Relaxed crystal structures

CsCrO3Cl (Pnma), relaxed in r2SCAN:
{"group": "Pnma", "cell": {"a": 9.88, "b": 6.017, "c": 8.78}, "sites": [["Cs", "4c", 0.2086, 0.25, 0.1171], ["Cr", "4c", 0.0167, 0.25, 0.7364], ["Cl", "4c", 0.1084, 0.25, 0.5102], ["O", "4c", 0.3559, 0.25, 0.7832], ["O", "8d", 0.0645, 0.0313, 0.825]]}

CsTcO4 (Pnma), relaxed in r2SCAN:
{"group": "Pnma", "cell": {"a": 5.662, "b": 5.999, "c": 14.34}, "sites": [["Cs", "4c", 0.9712, 0.25, 0.8721], ["Tc", "4c", 0.0491, 0.25, 0.3815], ["O", "4c", 0.873, 0.25, 0.4785], ["O", "4c", 0.3411, 0.25, 0.4144], ["O", "8d", 0.9931, 0.0163, 0.3163]]}

CsReO4 (Pnma), relaxed in r2SCAN:
{"group": "Pnma", "cell": {"a": 5.714, "b": 6.041, "c": 14.289}, "sites": [["Cs", "4c", 0.9733, 0.25, 0.8715], ["Re", "4c", 0.046, 0.25, 0.382], ["O", "4c", 0.8742, 0.25, 0.4815], ["O", "4c", 0.3392, 0.25, 0.4133], ["O", "8d", 0.9864, 0.0163, 0.3163]]}

CsReO3S (Pnma), relaxed in r2SCAN:
{"group": "Pnma", "cell": {"a": 9.804, "b": 6.323, "c": 9.048}, "sites": [["Cs", "4c", 0.2122, 0.25, 0.1191], ["Re", "4c", 0.0223, 0.25, 0.7201], ["S", "4c", 0.123, 0.25, 0.5084], ["O", "4c", 0.348, 0.25, 0.8052], ["O", "8d", 0.0664, 0.0264, 0.8189]]}

CsMoO3Cl (Pnma), relaxed in r2SCAN:
{"group": "Pnma", "cell": {"a": 9.59, "b": 6.285, "c": 9.115}, "sites": [["Cs", "4c", 0.2054, 0.25, 0.1132], ["Mo", "4c", 0.0173, 0.25, 0.7334], ["Cl", "4c", 0.1088, 0.25, 0.4969], ["O", "4c", 0.3377, 0.25, 0.7813], ["O", "8d", 0.0646, 0.0249, 0.8296]]}

CsVO2Cl2 (Pnma), relaxed in r2SCAN:
{"group": "Pnma", "cell": {"a": 11.948, "b": 6.598, "c": 8.189}, "sites": [["Cs", "4c", 0.2575, 0.25, 0.1087], ["V", "4c", 0.0521, 0.25, 0.7478], ["Cl", "4c", 0.0825, 0.25, 0.4791], ["Cl", "4c", 0.37, 0.25, 0.6991], ["O", "8d", 0.1105, 0.0534, 0.8266]]}

Cs2SeO3 (Pnma), relaxed in r2SCAN:
{"group": "Pnma", "cell": {"a": 8.006, "b": 6.566, "c": 11.439}, "sites": [["Cs", "4c", 0.6524, 0.25, 0.4198], ["Cs", "4c", 1.0029, 0.25, 0.7285], ["Se", "4c", 0.1959, 0.25, 0.4219], ["O", "4c", 0.2982, 0.25, 0.552], ["O", "8d", 0.2779, 0.0469, 0.3507]]}
